Relaxed surfaces of LaSi3N5 (P212121)

Miller indices refer to the conventional cell with roughly a = 4.8 Å, b = 7.8 Å, c = 11.3 Å. A slab's termination, or an adsorbate's site, needn't be the most stable one. Unless it was free, the lattice is the bulk crystal's, which may come from another functional.

A (001) slab (4 La, 20 N and 12 Si atoms), relaxed in r2SCAN:
36
Lattice="4.8135 0 0 0 7.8486 0 0 0 25.9708" pbc="T T F"
N 4.166 5.269 7.831
N 3.043 1.04 8.227
La 2.556 3.859 8.156
Si 4.572 1.257 8.776
Si 4.637 6.159 9.142
N 0.251 2.757 9.156
N 0.687 7.753 9.227
Si 2.378 0.258 9.595
N 0.871 5.165 10.149
N 3.222 6.631 10.116
Si 0.065 3.683 10.57
N 2.622 1.168 11.009
N 3.218 4.021 11.1
Si 2.282 5.546 11.094
Si 2.418 2.597 11.886
N 0.757 2.973 11.955
La 4.773 0.358 12.097
N 1.718 6.204 12.545
N 3.096 2.279 13.426
La 0.041 4.282 13.874
N 4.056 6.897 14.016
Si 2.396 6.521 14.085
N 1.595 0.097 14.871
Si 2.532 1.622 14.877
N 2.192 5.092 14.962
Si 4.748 7.607 15.401
N 3.942 1.24 15.822
N 1.591 2.707 15.855
Si 2.435 4.182 16.376
N 4.127 3.828 16.744
Si 0.176 2.235 16.829
N 4.562 6.682 16.815
Si 0.241 5.181 17.195
N 1.77 4.965 17.744
La 2.258 7.783 17.814
N 0.647 1.345 18.14

A (001) slab (8 La, 40 N and 24 Si atoms), relaxed in r2SCAN with the first 42 atoms held:
72
Lattice="4.8135 0 0 0 7.8486 0 0 0 37.2793" pbc="T T F"
N 0.806 3.057 12.043
La 0.016 0.465 12.065
N 1.646 6.223 12.497
N 3.167 2.299 13.474
La 4.798 4.389 13.906
N 4.008 6.982 13.927
Si 2.363 6.574 14.008
N 1.543 0.137 14.774
Si 2.5 1.62 14.869
N 2.221 5.164 14.929
Si 4.725 7.594 15.344
N 1.462 2.734 15.727
N 3.869 1.19 15.898
Si 2.318 4.179 16.281
N 4.627 6.609 16.696
Si 0.094 2.304 16.756
N 3.95 3.787 16.851
Si 4.769 5.199 17.617
N 1.601 4.791 17.698
La 2.391 7.384 17.719
N 0.76 1.625 18.151
N 4.053 5.549 19.128
N 3.212 0.867 19.582
La 2.423 3.459 19.561
Si 0.044 1.275 19.662
N 0.863 7.712 20.428
Si 4.72 6.228 20.524
N 0.186 2.685 20.583
Si 2.495 0.254 20.999
N 0.945 5.115 21.381
N 3.352 6.658 21.552
Si 0.089 3.67 21.935
N 2.593 1.239 22.351
Si 2.313 5.545 22.41
N 3.27 4.061 22.506
Si 2.451 2.649 23.271
La 0.016 0.465 23.373
N 0.806 3.057 23.352
N 1.646 6.223 23.805
N 3.167 2.299 24.783
La 4.798 4.389 25.215
N 4.008 6.982 25.236
N 4.16 5.268 7.853
La 2.559 3.852 8.191
N 3.071 1.07 8.255
Si 4.608 1.263 8.79
Si 4.662 6.167 9.148
N 0.286 2.739 9.244
N 0.724 7.756 9.221
Si 2.405 0.289 9.625
N 0.926 5.161 10.11
N 3.267 6.67 10.145
Si 0.11 3.714 10.625
N 2.597 1.212 11.044
Si 2.303 5.573 11.089
N 3.265 4.064 11.155
Si 2.454 2.643 11.948
Si 2.359 6.568 25.332
N 1.549 0.139 26.124
Si 2.511 1.649 26.19
N 2.216 5.137 26.235
Si 4.703 7.638 26.655
N 1.547 2.746 27.134
N 3.887 1.237 27.169
Si 2.409 4.213 27.654
N 4.528 6.663 28.035
Si 0.152 2.243 28.131
N 4.09 3.831 28.059
Si 0.206 5.188 28.489
N 1.742 4.994 29.025
La 2.255 7.776 29.089
N 0.654 1.344 29.426
